Relaxed structures from a DFT study of the fcc Cu(111) / CsCl-type RuAl(110) junction

They can include metastable forms and reference structures, such as a clean host or a free molecule. Learned potentials proposed many of the starting structures, and made any amorphous part.

The stack (40 Al, 88 Cu and 40 Ru atoms), relaxed in r2SCAN under constraints:
168
Lattice="5.1117 0 0 -1.4932 19.5959 0 0 0 32" pbc="T T F"
Cu 0.044 1.348 6.5
Cu 2.6 1.348 6.5
Cu 1.298 3.525 6.5
Cu 3.854 3.525 6.5
Cu -0.004 5.702 6.5
Cu 2.552 5.702 6.5
Cu 1.25 7.88 6.5
Cu 3.806 7.88 6.5
Cu -0.051 10.057 6.5
Cu 2.504 10.057 6.5
Cu 1.203 12.234 6.5
Cu 3.758 12.234 6.5
Cu -0.099 14.412 6.5
Cu 2.457 14.412 6.5
Cu 1.155 16.589 6.5
Cu 3.711 16.589 6.5
Cu -0.147 18.766 6.5
Cu 2.409 18.766 6.5
Cu 1.318 0.643 8.561
Cu 3.874 0.643 8.561
Cu 0.016 2.82 8.561
Cu 2.572 2.82 8.561
Cu 1.27 4.997 8.561
Cu 3.826 4.997 8.561
Cu -0.032 7.175 8.561
Cu 2.524 7.175 8.561
Cu 1.222 9.352 8.561
Cu 3.778 9.352 8.561
Cu -0.079 11.529 8.561
Cu 2.476 11.529 8.561
Cu 1.175 13.707 8.561
Cu 3.73 13.707 8.561
Cu -0.127 15.884 8.561
Cu 2.429 15.884 8.561
Cu 1.127 18.061 8.561
Cu 3.683 18.061 8.561
Cu 1.264 2.121 10.646
Cu 3.834 2.129 10.636
Cu -0.049 4.304 10.635
Cu 2.509 4.297 10.64
Cu 1.225 6.461 10.625
Cu 3.78 6.473 10.63
Cu -0.04 8.634 10.589
Cu 2.512 8.634 10.603
Cu 1.237 10.819 10.561
Cu 3.79 10.819 10.593
Cu -0.096 12.997 10.588
Cu 2.48 12.999 10.597
Cu 1.143 15.175 10.592
Cu 3.687 15.192 10.607
Cu -0.168 17.366 10.625
Cu 2.394 17.359 10.61
Cu -1.454 19.539 10.644
Cu 1.094 19.545 10.631
Cu 0.042 10.129 12.584
Cu 2.553 10.129 12.621
Cu 1.181 12.274 12.578
Cu -0.183 14.444 12.618
Cu 1.1 16.598 12.638
Cu 2.511 1.431 12.694
Cu 1.151 3.602 12.721
Cu 3.719 3.615 12.728
Cu -0.086 5.81 12.718
Cu 2.487 5.804 12.715
Cu 1.264 7.956 12.669
Cu 3.843 8.011 12.678
Cu 3.793 12.243 12.7
Cu 2.381 14.42 12.655
Cu 3.65 16.632 12.699
Cu -0.156 18.834 12.733
Cu 2.378 18.798 12.677
Cu -0.042 1.381 12.753
Cu 2.3 11.658 14.634
Cu 0.873 13.555 14.644
Cu 3.579 0.562 14.721
Cu 2.659 7.438 14.709
Cu 1.376 9.528 14.697
Cu 4.036 9.913 14.651
Cu 3.566 13.651 14.709
Cu -0.182 15.794 14.726
Cu 2.348 15.752 14.73
Cu 1.185 17.906 14.712
Cu 2.255 2.822 14.783
Cu 4.815 2.803 14.774
Cu 1.169 5.127 14.755
Cu 3.714 5.162 14.813
Cu 0.035 7.453 14.801
Cu -1.369 18.067 14.758
Ru 0.174 11.527 16.579
Ru 1.669 6.612 16.838
Ru 3.359 9.018 16.805
Ru 1.974 14.026 16.808
Ru 3.599 16.469 16.844
Ru 0.223 18.956 16.785
Al 0.905 1.772 16.895
Ru 3.459 1.799 16.871
Ru 0.02 4.198 16.863
Al -0.576 14.015 16.94
Al 1.043 16.468 16.941
Al 2.767 18.924 16.934
Al 2.572 4.211 16.959
Al 4.224 6.611 16.975
Al 0.799 9.046 16.986
Al 2.735 11.532 16.978
Al -0.754 10.335 18.9
Al 1.002 12.753 18.894
Ru 0.008 0.546 18.992
Al 2.56 0.53 18.977
Ru 1.726 2.969 19.009
Al 4.288 2.985 19.017
Al 0.877 5.418 19.009
Ru 3.431 5.411 19.024
Ru 0.016 7.862 19.015
Al 2.573 7.852 18.989
Ru 1.792 10.313 18.97
Ru 3.57 12.781 18.973
Ru 0.192 15.233 18.99
Al 2.744 15.238 18.978
Al -0.648 17.7 18.952
Ru 1.901 17.693 18.99
Al 0.863 1.748 21.109
Ru 3.419 1.744 21.098
Ru 0.031 4.198 21.107
Al 2.584 4.194 21.115
Ru 1.748 6.65 21.098
Al 4.301 6.649 21.118
Al 0.931 9.103 21.098
Ru 3.488 9.109 21.073
Ru 0.117 11.549 21.056
Al 2.672 11.547 21.085
Al -0.698 14 21.098
Ru 1.856 13.987 21.067
Al 1.039 16.447 21.101
Ru 3.592 16.454 21.08
Ru 0.202 18.897 21.086
Al 2.761 18.898 21.099
Ru 0 0.522 23.194
Al 2.556 0.522 23.194
Ru 1.73 2.972 23.194
Al 4.286 2.972 23.194
Al 0.904 5.421 23.194
Ru 3.46 5.421 23.194
Ru 0.079 7.871 23.194
Al 2.635 7.871 23.194
Al -0.747 10.32 23.194
Ru 1.809 10.32 23.194
Al 0.983 12.77 23.194
Ru 3.539 12.77 23.194
Ru 0.158 15.219 23.194
Al 2.714 15.219 23.194
Al -0.668 17.669 23.194
Ru 1.888 17.669 23.194
Al 0.865 1.747 25.305
Ru 3.421 1.747 25.305
Ru 0.039 4.196 25.305
Al 2.595 4.196 25.305
Ru 1.769 6.646 25.305
Al 4.325 6.646 25.305
Al 0.944 9.095 25.305
Ru 3.5 9.095 25.305
Ru 0.118 11.545 25.305
Al 2.674 11.545 25.305
Al -0.707 13.994 25.305
Ru 1.849 13.994 25.305
Al 1.023 16.444 25.305
Ru 3.579 16.444 25.305
Ru 0.197 18.893 25.305
Al 2.753 18.893 25.305

One of the parted halves (90 Cu atoms), relaxed in r2SCAN with the first 36 atoms held:
90
Lattice="5.1117 0 0 -1.4932 19.5959 0 0 0 32" pbc="T T F"
Cu 0.044 1.348 6.5
Cu 2.6 1.348 6.5
Cu 1.298 3.525 6.5
Cu 3.854 3.525 6.5
Cu -0.004 5.702 6.5
Cu 2.552 5.702 6.5
Cu 1.25 7.88 6.5
Cu 3.806 7.88 6.5
Cu -0.051 10.057 6.5
Cu 2.504 10.057 6.5
Cu 1.203 12.234 6.5
Cu 3.758 12.234 6.5
Cu -0.099 14.412 6.5
Cu 2.457 14.412 6.5
Cu 1.155 16.589 6.5
Cu 3.711 16.589 6.5
Cu -0.147 18.766 6.5
Cu 2.409 18.766 6.5
Cu 1.318 0.643 8.561
Cu 3.874 0.643 8.561
Cu 0.016 2.82 8.561
Cu 2.572 2.82 8.561
Cu 1.27 4.997 8.561
Cu 3.826 4.997 8.561
Cu -0.032 7.175 8.561
Cu 2.524 7.175 8.561
Cu 1.222 9.352 8.561
Cu 3.778 9.352 8.561
Cu -0.079 11.529 8.561
Cu 2.476 11.529 8.561
Cu 1.175 13.707 8.561
Cu 3.73 13.707 8.561
Cu -0.127 15.884 8.561
Cu 2.429 15.884 8.561
Cu 1.127 18.061 8.561
Cu 3.683 18.061 8.561
Cu 1.287 2.12 10.615
Cu 3.844 2.119 10.615
Cu -0.014 4.297 10.615
Cu 2.542 4.297 10.615
Cu 1.24 6.474 10.615
Cu 3.796 6.474 10.614
Cu -0.061 8.652 10.615
Cu 2.495 8.652 10.614
Cu 1.193 10.829 10.615
Cu 3.749 10.829 10.615
Cu -0.108 13.006 10.615
Cu 2.448 13.006 10.615
Cu 1.146 15.183 10.615
Cu 3.702 15.183 10.615
Cu -0.157 17.361 10.615
Cu 2.399 17.361 10.614
Cu -1.459 19.538 10.615
Cu 1.097 19.538 10.615
Cu 0.004 1.419 12.67
Cu 2.56 1.419 12.669
Cu 1.258 3.597 12.67
Cu 3.814 3.596 12.67
Cu -0.044 5.774 12.67
Cu 2.513 5.774 12.67
Cu 1.211 7.952 12.67
Cu 3.767 7.952 12.669
Cu -0.089 10.129 12.67
Cu 2.467 10.129 12.67
Cu 1.165 12.305 12.67
Cu 3.72 12.306 12.671
Cu -0.138 14.483 12.67
Cu 2.419 14.483 12.67
Cu 1.115 16.66 12.669
Cu 3.671 16.66 12.67
Cu -0.187 18.838 12.67
Cu 2.369 18.838 12.669
Cu 1.277 0.713 14.708
Cu 3.833 0.713 14.707
Cu -0.026 2.89 14.709
Cu 2.531 2.891 14.707
Cu 1.229 5.068 14.707
Cu 3.785 5.067 14.707
Cu -0.071 7.245 14.708
Cu 2.485 7.245 14.707
Cu 1.184 9.423 14.709
Cu 3.739 9.423 14.707
Cu -0.118 11.6 14.708
Cu 2.437 11.6 14.708
Cu 1.134 13.776 14.707
Cu 3.691 13.778 14.71
Cu -0.169 15.954 14.708
Cu 2.387 15.953 14.706
Cu 1.086 18.131 14.707
Cu 3.642 18.131 14.707

One of the parted halves (40 Al and 40 Ru atoms), relaxed in r2SCAN with the first 32 atoms held:
80
Lattice="5.1117 0 0 -1.4932 19.5959 0 0 0 32" pbc="T T F"
Al 2.036 1.081 23.281
Ru 4.592 1.081 23.281
Ru 1.211 3.53 23.281
Al 3.767 3.53 23.281
Al 0.385 5.98 23.281
Ru 2.941 5.98 23.281
Ru -0.441 8.429 23.281
Al 2.115 8.429 23.281
Ru 1.29 10.879 23.281
Al 3.846 10.879 23.281
Al 0.464 13.328 23.281
Ru 3.02 13.328 23.281
Ru -0.362 15.778 23.281
Al 2.194 15.778 23.281
Al -1.187 18.227 23.281
Ru 1.369 18.227 23.281
Al 0.346 2.305 25.392
Ru 2.901 2.305 25.392
Al 2.076 4.755 25.392
Ru 4.632 4.755 25.392
Ru 1.25 7.204 25.392
Al 3.806 7.204 25.392
Al 0.425 9.654 25.392
Ru 2.98 9.654 25.392
Ru -0.401 12.103 25.392
Al 2.155 12.103 25.392
Ru 1.329 14.553 25.392
Al 3.885 14.553 25.392
Al 0.504 17.002 25.392
Ru 3.059 17.002 25.392
Ru -0.322 19.452 25.392
Al 2.234 19.452 25.392
Al 0.347 2.305 17.005
Ru 2.902 2.306 16.975
Al 2.076 4.755 17.005
Ru 4.632 4.755 16.974
Ru 1.251 7.205 16.974
Al 3.807 7.204 17.005
Al 0.424 9.654 17.005
Ru 2.98 9.654 16.974
Ru -0.403 12.103 16.974
Al 2.153 12.103 17.005
Ru 1.329 14.552 16.974
Al 3.885 14.553 17.004
Al 0.504 17.002 17.005
Ru 3.06 17.003 16.974
Ru -0.322 19.452 16.974
Al 2.233 19.452 17.005
Al 2.036 1.081 19.067
Ru 4.592 1.081 19.094
Ru 1.211 3.53 19.094
Al 3.767 3.53 19.067
Al 0.385 5.98 19.067
Ru 2.941 5.98 19.094
Ru -0.441 8.429 19.094
Al 2.115 8.429 19.067
Ru 1.29 10.878 19.094
Al 3.846 10.878 19.067
Al 0.463 13.328 19.067
Ru 3.019 13.328 19.094
Ru -0.362 15.777 19.094
Al 2.193 15.777 19.067
Al -1.187 18.227 19.067
Ru 1.368 18.227 19.094
Al 0.346 2.305 21.188
Ru 2.902 2.306 21.178
Al 2.076 4.755 21.188
Ru 4.632 4.755 21.177
Ru 1.25 7.204 21.178
Al 3.806 7.204 21.188
Al 0.424 9.654 21.188
Ru 2.98 9.654 21.177
Ru -0.401 12.103 21.177
Al 2.155 12.103 21.188
Ru 1.329 14.553 21.177
Al 3.884 14.553 21.188
Al 0.503 17.002 21.188
Ru 3.059 17.002 21.177
Ru -0.322 19.452 21.177
Al 2.234 19.452 21.188
